Relaxed surfaces of CSi2Te (P-421m)

Miller indices refer to the conventional cell with roughly a = 4.3 Å, c = 8.3 Å. A slab's termination, or an adsorbate's site, needn't be the most stable one. Unless it was free, the lattice is the bulk crystal's, which may come from another functional.

A (001) slab (4 C, 8 Si and 4 Te atoms), relaxed in r2SCAN:
16
Lattice="4.2575 0 0 0 4.2575 0 0 0 28.8789" pbc="T T F"
Te 0 2.129 7.127
Si 1.279 0.85 8.966
Si 2.979 3.407 8.966
C 0 0 10.052
C 2.129 2.129 10.052
Si 3.407 1.279 11.138
Si 0.85 2.979 11.138
Te 2.129 0 12.982
Te 0 2.129 15.897
Si 1.279 0.85 17.741
Si 2.979 3.407 17.741
C 0 0 18.827
C 2.129 2.129 18.827
Si 3.407 1.279 19.913
Si 0.85 2.979 19.913
Te 2.129 0 21.752
